Relaxed crystal structures

SrNi2In3 (P6/mmm), relaxed in PBE:
{"group": "P6/mmm", "cell": {"a": 6.14, "c": 4}, "sites": [["Sr", "1a", 0, 0, 0], ["Ni", "2c", "1/3", "2/3", 0], ["In", "3g", 0.5, 0, 0.5]]}

SrNi5Sn3 (Cmcm), relaxed in r2SCAN:
{"group": "Cmcm", "cell": {"a": 4.056, "b": 12.81, "c": 12.383}, "sites": [["Sr", "4c", 0, 0.1984, 0.25], ["Ni", "4a", 0, 0, 0], ["Ni", "8f", 0, 0.8215, 0.073], ["Ni", "8f", 0, 0.4557, 0.139], ["Sn", "4c", 0, 0.9213, 0.25], ["Sn", "8f", 0, 0.6298, 0.0436]]}

SrNi3Pd2Sb3 (Cmcm), relaxed in r2SCAN:
{"group": "Cmcm", "cell": {"a": 4, "b": 12.899, "c": 13.377}, "sites": [["Sr", "4c", 0, 0.1561, 0.25], ["Ni", "4a", 0, 0, 0], ["Ni", "8f", 0, 0.8175, 0.072], ["Pd", "8f", 0, 0.4603, 0.1449], ["Sb", "4c", 0, 0.8779, 0.25], ["Sb", "8f", 0, 0.6307, 0.0361]]}

SrNi4PtSb3 (Amm2), relaxed in r2SCAN:
{"group": "Amm2", "cell": {"a": 12.927, "b": 4.007, "c": 12.848}, "sites": [["Sr", "2a", 0, 0, 0.156], ["Sr", "2b", 0.5, 0, 0.8291], ["Ni", "4c", 0.262, 0, 0.0081], ["Ni", "4c", 0.1857, 0, 0.826], ["Ni", "4c", 0.3278, 0, 0.1918], ["Ni", "4c", 0.3976, 0, 0.5484], ["Pt", "4c", 0.1084, 0, 0.4693], ["Sb", "2a", 0, 0, 0.8816], ["Sb", "2b", 0.5, 0, 0.1059], ["Sb", "4c", 0.2224, 0, 0.6389], ["Sb", "4c", 0.2974, 0, 0.3813]]}

SrNi3Pd2Sb3 (Cmcm), relaxed in r2SCAN:
{"group": "Cmcm", "cell": {"a": 4.082, "b": 13.464, "c": 12.497}, "sites": [["Sr", "4c", 0, 0.186, 0.25], ["Ni", "4a", 0, 0, 0], ["Pd", "8f", 0, 0.8082, 0.069], ["Ni", "8f", 0, 0.454, 0.1438], ["Sb", "4c", 0, 0.9093, 0.25], ["Sb", "8f", 0, 0.6149, 0.0464]]}

SrNi3Cu2Sb3 (Cmcm), relaxed in r2SCAN:
{"group": "Cmcm", "cell": {"a": 4.047, "b": 12.888, "c": 12.755}, "sites": [["Sr", "4c", 0, 0.1662, 0.25], ["Ni", "4a", 0, 0, 0], ["Ni", "8f", 0, 0.8172, 0.0672], ["Cu", "8f", 0, 0.4588, 0.1493], ["Sb", "4c", 0, 0.8833, 0.25], ["Sb", "8f", 0, 0.6272, 0.0395]]}

SrNi3Rh2Sb3 (Cmcm), relaxed in PBE:
{"group": "Cmcm", "cell": {"a": 4.103, "b": 12.787, "c": 13.272}, "sites": [["Sr", "4c", 0, 0.1764, 0.25], ["Ni", "4a", 0, 0, 0], ["Ni", "8f", 0, 0.8215, 0.0759], ["Rh", "8f", 0, 0.458, 0.1393], ["Sb", "4c", 0, 0.9055, 0.25], ["Sb", "8f", 0, 0.6321, 0.0379]]}

SrNi3Ir2Sb3 (Cmcm), relaxed in r2SCAN:
{"group": "Cmcm", "cell": {"a": 4.057, "b": 12.673, "c": 13.265}, "sites": [["Sr", "4c", 0, 0.164, 0.25], ["Ni", "4a", 0, 0, 0], ["Ni", "8f", 0, 0.8214, 0.0751], ["Ir", "8f", 0, 0.4587, 0.1403], ["Sb", "4c", 0, 0.8959, 0.25], ["Sb", "8f", 0, 0.6323, 0.0374]]}

SrNi4RhSb3 (Amm2), relaxed in r2SCAN:
{"group": "Amm2", "cell": {"a": 12.787, "b": 4.02, "c": 12.799}, "sites": [["Sr", "2a", 0, 0, 0.175], ["Sr", "2b", 0.5, 0, 0.828], ["Ni", "4c", 0.2649, 0, 0.0071], ["Ni", "4c", 0.1832, 0, 0.8262], ["Ni", "4c", 0.3249, 0, 0.1909], ["Ni", "4c", 0.396, 0, 0.5499], ["Rh", "4c", 0.1124, 0, 0.4656], ["Sb", "2a", 0, 0, 0.9028], ["Sb", "2b", 0.5, 0, 0.1049], ["Sb", "4c", 0.2168, 0, 0.637], ["Sb", "4c", 0.2965, 0, 0.3806]]}
